Relaxed structures from a DFT study of interstitial O near the interface of amorphous HfO2 on amorphous In3GaZn2O8

They can include metastable forms and reference structures, such as a clean host or a free molecule. Learned potentials proposed many of the starting structures, and made any amorphous part.

A periodic cell (Ga10Hf40In30O161Zn20, charge +1, net moment 1 μB), relaxed in r2SCAN:
261
Lattice="11 0 0 0 11 0 0 0 26.6804" pbc="T T T"
In 1.724 9.274 0.242
O 4.351 5.75 0.33
O 5.065 0.037 0.498
Ga 0.847 4.11 0.725
O 3.463 8.277 0.721
In 9.624 1.87 0.917
O 10.511 5.423 0.896
Zn 5.056 1.906 1.05
O 0.387 7.828 1.138
O 6.997 5.321 1.408
Zn 6.901 7.404 1.415
O 7.403 9.676 1.471
O 8.846 7.368 1.638
In 9.613 9.413 1.77
In 1.885 1.002 1.942
O 0.576 2.649 1.9
In 4.882 9.526 1.934
O 0.695 10.26 1.879
O 1.937 5.08 1.971
In 3.647 6.531 2.098
Zn 7.202 0.457 2.23
In 8.874 5.265 2.308
O 9.223 0.431 2.424
O 3.566 2.21 2.391
Zn 5.894 4.159 2.432
Ga 0.722 6.476 2.394
O 6.406 2.313 2.473
O 9.142 3.214 2.747
O 5.374 7.629 2.749
O 3.141 10.457 2.879
Zn 3.019 3.829 3.299
O 2.102 7.354 3.302
O 4.588 5.054 3.476
O 5.782 10.742 3.526
O 10.499 5.915 3.646
In 1.561 9.286 3.622
Zn 4.247 0.9 3.784
Zn 7.715 2.494 3.921
O 10.276 9.139 3.905
In 10.997 3.455 3.967
O 0.703 1.343 4.237
O 7.868 5.644 4.213
In 9.939 0.225 4.417
In 9.18 7.399 4.555
In 5.744 6.614 4.655
O 1.853 4.004 4.795
O 7.99 0.743 4.885
O 7.25 8.132 4.854
In 6.643 9.986 5.306
O 3.491 1.409 5.438
O 7.034 3.163 5.63
O 9.794 3.711 5.631
O 3.822 6.982 5.686
O 1.877 9.418 5.688
Ga 8.09 4.702 5.845
In 1.536 1.178 6.202
In 2.606 5.325 6.213
O 4.75 9.779 6.347
O 10.599 0.108 6.436
O 6.314 5.567 6.367
O 9.831 7.883 6.475
Ga 3.34 8.545 6.521
Zn 0.175 9.172 6.541
Ga 4.288 0.517 6.836
Zn 5.497 3.663 6.848
In 7.624 1.494 6.869
O 7.513 10.416 7.186
O 5.594 1.644 7.4
O 3.815 4.276 7.489
O 8.802 5.329 7.468
O 1.012 5.613 7.479
In 10.592 4.04 7.641
O 2.799 0.401 7.889
O 0.828 2.272 7.899
Ga 9.123 7.074 7.928
O 9.033 2.418 8.03
Zn 6.346 6.102 8.179
O 2.838 8.188 8.274
O 0.495 9.944 8.37
In 10.201 0.702 8.484
O 7.529 7.595 8.748
O 6.335 4.094 8.799
Zn 1.476 6.773 8.992
In 7.107 9.721 9.089
Zn 2.139 1.975 9.343
O 10.352 7.078 9.307
Zn 5.522 1.417 9.417
In 4.313 4.479 9.544
In 3.056 9.94 9.464
O 0.868 9.619 9.649
O 5.114 10.47 9.607
O 7.383 1.163 9.696
In 8.031 3.39 9.748
O 9.14 9.989 9.745
O 10.079 4.242 9.786
O 5.269 6.446 9.833
O 4.028 2.459 9.88
O 2.657 5.653 10.223
O 10.476 1.174 10.468
Ga 10.337 8.686 10.48
O 2.395 0.495 10.734
Ga 9.808 5.871 10.79
O 1.173 7.713 10.899
In 6.995 7.053 11.01
O 8.002 5.237 11.148
O 1.673 2.98 11.152
In 3.755 7.165 11.167
O 6.701 9.097 11.162
In 8.592 0.559 11.288
O 9.118 7.596 11.47
O 3.595 9.159 11.49
In 10.639 3.005 11.581
Ga 5.232 10.127 11.625
Zn 0.813 0.334 11.799
O 8.53 2.686 11.753
In 3.597 1.932 11.931
O 4.052 4.087 12.097
In 2.022 4.798 12.106
O 5.48 0.905 12.249
O 10.854 5.208 12.202
O 10.792 9.667 12.181
O 5.412 6.758 12.558
Zn 8.058 4.187 12.907
In 1.308 8.314 12.902
O 10.844 1.463 13.116
O 8.082 10.691 13.063
O 2.624 6.593 13.198
In 9.115 8.795 13.241
Ga 4.991 5.092 13.279
O 2.633 0.983 13.558
O 5.21 9.843 13.658
O 6.404 4.08 13.803
O 1.24 3.904 13.947
O 10.686 7.467 13.957
Zn 5.855 8.031 14.021
O 7.699 7.685 14.139
Hf 6.366 0.429 14.247
O 9.184 4.565 14.434
Hf 10.964 5.538 14.409
Zn 3.391 10.37 14.358
Zn 9.79 0.715 14.676
Hf 1.2 2.005 14.681
O 2.263 8.759 14.709
O 4.324 5.289 15.014
O 5.197 1.923 15.101
O 8.088 0.439 15.408
Hf 3.149 6.969 15.388
O 0.485 10.918 15.37
O 10.445 2.416 15.644
Zn 8.289 6.677 15.61
O 4.893 7.976 15.697
Hf 5.818 3.889 15.785
O 1.49 5.888 15.845
O 2.461 2.369 16.225
O 5.85 10.748 16.172
O 9.998 5.92 16.282
O 3.109 10.716 16.297
O 7.478 2.793 16.387
O 6.929 5.447 16.407
Hf 9.256 3.832 16.458
Hf 1.359 9.728 16.685
Hf 4.337 1.196 16.86
O 7.648 7.937 17.067
Hf 5.824 8.933 17.223
Hf 7.797 0.914 17.337
O 2.508 7.819 17.3
O 4.65 3.409 17.353
O 10.803 8.281 17.375
O 0.142 4.097 17.604
Hf 0.646 6.408 17.672
O 9.492 10.683 17.664
Hf 2.027 3.314 17.914
O 9.256 2.086 18.232
O 8.62 4.641 18.232
O 5.946 1.273 18.314
Hf 9.049 8.806 18.344
Hf 7.074 6.02 18.371
O 5.308 7.389 18.441
O 4.496 9.91 18.526
O 7.234 10.033 18.526
O 1.294 10.665 18.478
O 3.364 1.873 18.673
O 2.189 5.182 18.722
O 0.906 2.131 19.131
Hf 10.492 0.565 19.234
Hf 5.237 2.999 19.445
Hf 10.054 3.684 19.446
O 5.974 4.82 19.37
Hf 3.597 8.155 19.368
O 10.681 5.874 19.509
O 8.348 7.193 19.502
O 1.484 7.723 19.742
O 10.014 9.489 20.005
Hf 5.909 10.713 20.045
Hf 2.506 0.673 20.093
O 6.834 2.439 20.495
Hf 1.531 5.783 20.645
O 4.524 1.052 20.726
O 9.826 1.944 20.701
O 3.624 6.59 20.655
O 2.724 9.707 20.734
O 8.728 4.512 20.752
O 5.097 9.054 20.918
O 0.641 0.185 21.008
O 0.495 3.995 21.039
O 4.281 3.697 21.135
Hf 9.297 6.362 21.154
Hf 0.706 9.077 21.196
O 7.348 10.686 21.384
O 2.301 1.929 21.712
O 0.106 6.989 21.887
Hf 7.48 3.49 21.985
Hf 0.32 2.145 22.075
O 8.028 7.634 22.094
Hf 4.405 5.504 22.206
O 6.417 5.218 22.38
O 2.264 5.646 22.539
Hf 4.149 2.163 22.645
Hf 3.91 9.143 22.588
Hf 8.209 9.547 22.665
O 1.965 8.574 22.827
O 10.223 9.412 22.8
O 4.195 0.042 23.107
O 8.86 5.401 23.099
O 6.187 2.373 23.249
O 8.895 2.629 23.268
O 4.803 7.377 23.277
O 4.038 4.069 23.616
O 0.609 0.682 23.719
O 0.444 3.261 23.801
Hf 7.257 6.611 23.802
Hf 1.355 6.877 23.823
O 7.265 8.672 24.264
O 8.617 10.941 24.254
O 3.216 1.852 24.547
Hf 9.738 4.211 24.522
Hf 7.52 1.725 24.675
Hf 10.507 10.267 24.686
O 6.135 0.203 24.908
O 10.927 5.925 24.9
O 3.74 9.212 24.859
O 5.756 5.805 24.995
O 2.802 6.314 25.058
Hf 4.129 0.135 25.246
O 0.578 8.514 25.241
Hf 1.183 1.911 25.256
O 8.07 3.524 25.497
O 8.39 6.318 25.512
Hf 3.872 4.329 25.585
Hf 4.485 7.393 25.586
Hf 7.277 9.909 26.068
O 10.841 0.595 26.192
O 10.618 3.155 26.184
O 9.286 9.168 26.222
O 5.316 3.155 26.311
O 2.186 3.517 26.281
Zn 6.772 4.701 26.286
Hf 10.034 7.129 26.342
O 2.383 0.332 26.491
O 7.918 0.983 26.639
O 6.031 8.312 26.561

A periodic cell (Ga10Hf40In30O161Zn20, charge +1, net moment 1 μB), relaxed in r2SCAN:
261
Lattice="11 0 0 0 11 0 0 0 26.6804" pbc="T T T"
O 4.35 5.751 0.324
In 1.698 9.282 0.274
O 5.047 0.055 0.511
Ga 0.821 4.118 0.723
O 3.441 8.283 0.704
O 10.45 5.45 0.845
In 9.629 1.86 0.937
Zn 5.04 1.927 1.067
O 0.283 7.838 1.166
O 7.011 5.377 1.386
Zn 6.896 7.465 1.539
O 7.414 9.678 1.463
In 9.624 9.396 1.807
O 0.565 2.663 1.906
O 1.908 5.106 1.938
In 4.848 9.545 1.94
O 0.695 10.261 1.9
In 1.871 1.016 1.969
In 3.625 6.539 2.084
Zn 7.202 0.47 2.214
O 8.76 7.442 2.19
In 8.859 5.221 2.314
O 9.224 0.41 2.429
O 3.553 2.222 2.404
Zn 5.918 4.203 2.431
Ga 0.69 6.478 2.415
O 6.405 2.346 2.464
O 9.13 3.177 2.757
O 5.309 7.657 2.779
O 3.132 10.48 2.898
Zn 3.01 3.844 3.306
O 2.072 7.38 3.268
O 4.573 5.065 3.451
O 5.78 10.766 3.503
O 10.512 5.785 3.638
In 1.574 9.308 3.666
Zn 4.247 0.921 3.806
Zn 7.68 2.499 3.945
In 10.987 3.506 4.003
O 10.331 9.188 4.038
O 7.804 5.547 4.221
O 0.702 1.365 4.264
In 9.929 0.285 4.431
In 9.053 7.377 4.413
In 5.672 6.585 4.695
O 1.861 4.026 4.801
O 7.97 0.73 4.885
O 7.147 8.089 4.893
In 6.611 9.97 5.288
O 3.49 1.403 5.465
O 7.007 3.121 5.67
O 9.769 3.678 5.667
O 3.759 6.968 5.695
O 1.843 9.413 5.734
Ga 8.054 4.67 5.877
In 1.536 1.125 6.224
In 2.58 5.304 6.272
Zn 10.969 9.123 6.281
O 4.721 9.772 6.306
O 6.264 5.524 6.395
O 9.735 7.698 6.358
O 10.589 0.07 6.483
Ga 3.322 8.54 6.551
Ga 4.279 0.487 6.862
In 7.619 1.451 6.887
Zn 5.472 3.616 6.899
O 7.497 10.371 7.164
O 5.59 1.599 7.435
O 3.787 4.24 7.538
O 8.73 5.243 7.537
O 0.987 5.602 7.525
In 10.573 4.014 7.67
O 2.789 0.373 7.91
O 0.824 2.25 7.906
Ga 9.105 7.009 7.905
O 9.019 2.36 8.066
Zn 6.345 6.064 8.2
O 0.429 8.935 8.229
O 2.993 8.146 8.328
In 10.242 0.672 8.502
O 6.303 4.034 8.836
O 7.529 7.577 8.753
O 0.811 10.069 8.802
Zn 1.457 6.854 8.986
In 7.113 9.718 9.082
Zn 2.149 1.936 9.335
O 10.293 6.952 9.333
Zn 5.508 1.358 9.444
In 2.958 9.862 9.545
In 4.283 4.458 9.588
O 5.058 10.418 9.628
O 7.371 1.015 9.698
O 9.241 9.938 9.666
In 8.016 3.354 9.75
O 10.062 4.173 9.809
O 4.019 2.421 9.891
O 5.296 6.395 9.861
O 2.627 5.712 10.245
Ga 10.364 8.634 10.448
O 10.474 1.149 10.492
O 2.343 0.447 10.747
O 1.188 8.102 10.703
Ga 9.774 5.816 10.792
In 7.028 7.055 11.002
O 1.681 2.965 11.156
O 7.987 5.21 11.164
In 3.815 7.159 11.164
O 6.737 9.107 11.156
In 8.613 0.507 11.291
O 9.133 7.585 11.478
In 10.636 2.985 11.579
O 3.615 9.136 11.567
Ga 5.247 10.122 11.612
O 8.507 2.644 11.741
Zn 0.796 0.326 11.843
In 3.58 1.911 11.927
O 4.069 4.096 12.061
In 2.028 4.79 12.097
O 5.468 0.903 12.249
O 10.863 5.2 12.189
O 10.742 9.699 12.181
O 5.452 6.756 12.568
In 1.33 8.337 12.799
Zn 8.061 4.146 12.908
O 10.838 1.482 13.134
O 2.616 6.608 13.147
O 8.076 10.686 13.074
In 9.131 8.786 13.242
Ga 5.012 5.084 13.26
O 2.629 0.979 13.562
O 5.235 9.845 13.666
O 6.405 4.059 13.805
O 1.256 3.91 13.946
O 10.733 7.467 13.908
Zn 5.872 8.032 14.026
Hf 6.373 0.434 14.239
O 7.716 7.698 14.16
Zn 3.401 10.357 14.336
O 9.19 4.564 14.423
Hf 10.973 5.546 14.388
Zn 9.796 0.715 14.684
Hf 1.206 2.013 14.684
O 2.256 8.763 14.661
O 4.322 5.296 14.984
O 5.197 1.926 15.109
Hf 3.143 6.987 15.348
O 8.093 0.459 15.409
O 0.492 10.93 15.373
Zn 8.294 6.673 15.616
O 10.456 2.423 15.653
O 4.891 7.978 15.695
Hf 5.812 3.896 15.785
O 1.499 5.896 15.826
O 2.471 2.362 16.226
O 5.866 10.753 16.176
O 10.01 5.926 16.265
O 3.124 10.705 16.283
O 7.479 2.809 16.393
Hf 9.265 3.838 16.449
O 6.921 5.455 16.409
Hf 1.371 9.729 16.673
Hf 4.343 1.189 16.855
O 7.654 7.938 17.073
Hf 5.831 8.936 17.215
Hf 7.802 0.923 17.334
O 2.505 7.825 17.276
O 4.644 3.421 17.357
O 10.806 8.284 17.369
O 0.157 4.106 17.598
Hf 0.658 6.413 17.651
O 9.497 10.687 17.663
Hf 2.044 3.317 17.907
O 9.266 2.092 18.23
O 8.634 4.652 18.227
O 5.953 1.279 18.312
Hf 9.057 8.81 18.343
Hf 7.081 6.024 18.372
O 5.316 7.395 18.441
O 4.506 9.917 18.523
O 7.243 10.037 18.528
O 1.306 10.666 18.471
O 3.374 1.873 18.672
O 2.204 5.189 18.71
O 0.916 2.135 19.125
Hf 10.505 0.569 19.224
Hf 5.245 2.999 19.439
Hf 10.068 3.687 19.437
O 5.988 4.82 19.377
Hf 3.611 8.162 19.363
O 10.696 5.878 19.502
O 8.36 7.194 19.506
O 1.5 7.728 19.734
O 10.029 9.489 20.002
Hf 5.926 10.72 20.042
Hf 2.52 0.672 20.088
O 6.845 2.429 20.491
Hf 1.548 5.782 20.622
O 3.64 6.594 20.647
O 4.535 1.052 20.725
O 9.838 1.946 20.698
O 2.739 9.709 20.731
O 8.745 4.509 20.755
O 5.115 9.058 20.914
O 0.653 0.186 21.004
O 0.509 3.995 21.033
O 4.293 3.692 21.131
Hf 9.315 6.36 21.148
Hf 0.719 9.079 21.186
O 7.359 10.684 21.392
O 2.315 1.926 21.711
O 0.128 6.991 21.878
Hf 7.495 3.476 21.979
Hf 0.336 2.141 22.066
O 8.046 7.629 22.097
Hf 4.429 5.5 22.191
O 6.438 5.207 22.379
O 2.288 5.627 22.516
Hf 4.16 2.162 22.647
Hf 3.936 9.149 22.586
Hf 8.216 9.54 22.669
O 1.987 8.582 22.82
O 10.232 9.406 22.804
O 4.208 0.05 23.111
O 8.877 5.396 23.106
O 6.2 2.363 23.249
O 8.908 2.612 23.271
O 4.815 7.37 23.265
O 4.06 4.072 23.614
O 0.618 0.669 23.725
O 0.456 3.243 23.8
Hf 7.274 6.605 23.802
Hf 1.408 6.872 23.78
O 7.261 8.664 24.265
O 8.626 10.924 24.273
Hf 9.746 4.181 24.505
O 3.222 1.856 24.555
Hf 7.522 1.717 24.686
Hf 10.517 10.263 24.687
O 10.97 5.908 24.837
O 3.778 9.21 24.848
O 6.144 0.194 24.926
O 5.784 5.815 24.997
O 2.828 6.308 25.043
O 0.6 8.497 25.239
Hf 4.135 0.133 25.256
Hf 1.192 1.9 25.266
O 8.063 3.534 25.481
O 8.43 6.36 25.518
Hf 3.862 4.33 25.582
Hf 4.509 7.394 25.589
Hf 7.293 9.886 26.074
O 10.839 0.583 26.198
O 10.613 3.148 26.185
Hf 10.125 7.105 26.235
O 9.293 9.116 26.247
O 5.313 3.165 26.316
O 2.171 3.527 26.277
Zn 6.763 4.696 26.293
O 2.376 0.327 26.491
O 7.924 0.984 26.647
O 6.046 8.296 26.595

A periodic cell (Ga10Hf40In30O161Zn20, charge +1, net moment 1 μB), relaxed in r2SCAN:
261
Lattice="11 0 0 0 11 0 0 0 26.6804" pbc="T T T"
In 1.724 9.275 0.242
O 4.351 5.75 0.329
O 5.065 0.038 0.498
Ga 0.847 4.111 0.725
O 3.463 8.277 0.721
In 9.624 1.87 0.917
O 10.511 5.424 0.896
Zn 5.055 1.907 1.05
O 0.387 7.829 1.138
O 6.997 5.321 1.408
Zn 6.901 7.405 1.415
O 7.404 9.676 1.471
O 8.846 7.368 1.638
In 9.613 9.413 1.77
In 1.885 1.002 1.942
O 0.576 2.65 1.9
In 4.882 9.527 1.934
O 0.695 10.261 1.879
O 1.938 5.08 1.971
In 3.647 6.531 2.098
Zn 7.203 0.457 2.229
In 8.874 5.265 2.307
O 9.223 0.432 2.424
O 3.566 2.211 2.391
Zn 5.894 4.16 2.433
Ga 0.722 6.477 2.394
O 6.406 2.313 2.474
O 9.142 3.214 2.746
O 5.374 7.63 2.749
O 3.141 10.457 2.879
Zn 3.019 3.829 3.299
O 2.102 7.354 3.302
O 4.588 5.055 3.476
O 5.782 10.743 3.526
O 10.499 5.916 3.646
In 1.561 9.286 3.622
Zn 4.248 0.901 3.783
Zn 7.715 2.494 3.92
O 10.276 9.139 3.904
In 10.997 3.456 3.967
O 0.704 1.344 4.237
O 7.868 5.645 4.213
In 9.94 0.226 4.417
In 9.181 7.399 4.555
In 5.745 6.615 4.654
O 1.853 4.005 4.795
O 7.99 0.743 4.885
O 7.25 8.133 4.854
In 6.643 9.987 5.306
O 3.491 1.41 5.437
O 7.034 3.164 5.63
O 9.794 3.712 5.631
O 3.823 6.983 5.686
O 1.877 9.418 5.687
Ga 8.091 4.702 5.845
In 1.536 1.18 6.202
In 2.606 5.326 6.212
O 4.751 9.78 6.347
O 10.6 0.108 6.436
O 6.314 5.567 6.367
O 9.831 7.884 6.474
Ga 3.341 8.546 6.521
Zn 0.175 9.173 6.541
Ga 4.288 0.518 6.835
Zn 5.498 3.664 6.848
In 7.624 1.495 6.868
O 7.513 10.416 7.186
O 5.595 1.645 7.4
O 3.815 4.277 7.489
O 8.802 5.33 7.467
O 1.013 5.614 7.479
In 10.592 4.041 7.641
O 2.799 0.402 7.888
O 0.829 2.273 7.898
Ga 9.123 7.075 7.928
O 9.034 2.418 8.03
Zn 6.346 6.103 8.179
O 2.839 8.189 8.274
O 0.495 9.944 8.37
In 10.201 0.702 8.484
O 7.529 7.596 8.748
O 6.335 4.095 8.798
Zn 1.476 6.774 8.991
In 7.106 9.722 9.089
Zn 2.139 1.976 9.343
O 10.352 7.078 9.307
Zn 5.522 1.418 9.416
In 4.313 4.48 9.544
In 3.055 9.941 9.463
O 0.868 9.619 9.649
O 5.114 10.471 9.607
O 7.383 1.164 9.696
In 8.031 3.391 9.748
O 9.139 9.99 9.745
O 10.079 4.243 9.786
O 5.268 6.447 9.832
O 4.028 2.461 9.88
O 2.657 5.653 10.223
O 10.476 1.175 10.468
Ga 10.337 8.687 10.48
O 2.395 0.496 10.734
Ga 9.807 5.872 10.791
O 1.174 7.713 10.899
In 6.995 7.053 11.01
O 8.002 5.238 11.147
O 1.673 2.981 11.152
In 3.754 7.166 11.166
O 6.7 9.098 11.162
In 8.591 0.56 11.288
O 9.117 7.597 11.47
O 3.595 9.16 11.489
In 10.639 3.006 11.581
Ga 5.232 10.127 11.625
Zn 0.813 0.334 11.799
O 8.53 2.687 11.753
In 3.597 1.933 11.931
O 4.052 4.087 12.098
In 2.022 4.798 12.106
O 5.48 0.905 12.249
O 10.854 5.209 12.202
O 10.792 9.667 12.18
O 5.411 6.758 12.558
Zn 8.058 4.188 12.907
In 1.307 8.314 12.902
O 10.844 1.463 13.116
O 8.082 10.692 13.063
O 2.624 6.593 13.198
In 9.114 8.795 13.24
Ga 4.991 5.093 13.279
O 2.633 0.983 13.558
O 5.21 9.844 13.658
O 6.404 4.081 13.803
O 1.239 3.904 13.947
O 10.685 7.468 13.957
Zn 5.854 8.031 14.021
O 7.698 7.685 14.139
Hf 6.366 0.43 14.247
O 9.184 4.565 14.434
Hf 10.964 5.538 14.409
Zn 3.39 10.37 14.358
Zn 9.789 0.715 14.676
Hf 1.199 2.005 14.681
O 2.262 8.759 14.709
O 4.323 5.289 15.014
O 5.197 1.924 15.101
O 8.087 0.439 15.409
Hf 3.148 6.969 15.389
O 0.484 10.918 15.37
O 10.444 2.416 15.644
Zn 8.289 6.678 15.61
O 4.892 7.976 15.696
Hf 5.818 3.89 15.785
O 1.49 5.888 15.845
O 2.46 2.369 16.225
O 5.849 10.748 16.171
O 9.998 5.92 16.282
O 3.108 10.716 16.297
O 7.477 2.794 16.387
O 6.929 5.447 16.407
Hf 9.256 3.832 16.458
Hf 1.358 9.729 16.685
Hf 4.337 1.197 16.859
O 7.648 7.937 17.067
Hf 5.824 8.933 17.223
Hf 7.797 0.914 17.338
O 2.507 7.819 17.3
O 4.65 3.409 17.353
O 10.803 8.281 17.375
O 0.141 4.097 17.603
Hf 0.646 6.408 17.672
O 9.492 10.683 17.665
Hf 2.026 3.314 17.914
O 9.255 2.086 18.232
O 8.619 4.641 18.232
O 5.946 1.274 18.314
Hf 9.049 8.807 18.344
Hf 7.073 6.02 18.371
O 5.307 7.39 18.441
O 4.496 9.91 18.526
O 7.234 10.034 18.526
O 1.294 10.666 18.478
O 3.364 1.873 18.673
O 2.189 5.182 18.722
O 0.905 2.131 19.131
Hf 10.492 0.565 19.234
Hf 5.236 2.999 19.444
Hf 10.054 3.684 19.446
O 5.974 4.82 19.37
Hf 3.597 8.156 19.368
O 10.681 5.874 19.509
O 8.347 7.193 19.502
O 1.484 7.723 19.742
O 10.014 9.489 20.005
Hf 5.909 10.713 20.044
Hf 2.506 0.673 20.093
O 6.834 2.439 20.495
Hf 1.531 5.783 20.645
O 4.524 1.052 20.726
O 9.826 1.944 20.702
O 3.624 6.591 20.655
O 2.724 9.707 20.734
O 8.728 4.512 20.752
O 5.097 9.054 20.918
O 0.641 0.185 21.008
O 0.495 3.995 21.039
O 4.281 3.698 21.134
Hf 9.296 6.363 21.154
Hf 0.706 9.077 21.196
O 7.348 10.686 21.383
O 2.301 1.929 21.712
O 0.106 6.989 21.887
Hf 7.48 3.49 21.985
Hf 0.32 2.145 22.075
O 8.028 7.635 22.094
Hf 4.405 5.504 22.206
O 6.417 5.218 22.38
O 2.264 5.647 22.539
Hf 4.149 2.163 22.644
Hf 3.91 9.143 22.588
Hf 8.208 9.547 22.665
O 1.964 8.574 22.827
O 10.223 9.412 22.8
O 4.196 0.042 23.107
O 8.86 5.402 23.099
O 6.187 2.374 23.249
O 8.895 2.629 23.268
O 4.802 7.378 23.277
O 4.038 4.069 23.616
O 0.609 0.682 23.719
O 0.444 3.261 23.801
Hf 7.256 6.612 23.802
Hf 1.355 6.877 23.823
O 7.265 8.673 24.264
O 8.617 10.941 24.254
O 3.216 1.852 24.547
Hf 9.738 4.211 24.522
Hf 7.52 1.726 24.676
Hf 10.507 10.268 24.686
O 6.135 0.203 24.909
O 10.927 5.926 24.9
O 3.74 9.212 24.859
O 5.756 5.805 24.994
O 2.802 6.314 25.059
Hf 4.129 0.135 25.246
O 0.578 8.514 25.241
Hf 1.183 1.911 25.256
O 8.07 3.524 25.497
O 8.389 6.319 25.512
Hf 3.872 4.329 25.585
Hf 4.484 7.393 25.586
Hf 7.277 9.909 26.068
O 10.841 0.596 26.192
O 10.618 3.155 26.184
O 9.286 9.169 26.221
O 5.317 3.155 26.311
O 2.187 3.517 26.281
Zn 6.772 4.702 26.286
Hf 10.034 7.129 26.342
O 2.383 0.333 26.491
O 7.917 0.983 26.639
O 6.031 8.312 26.561
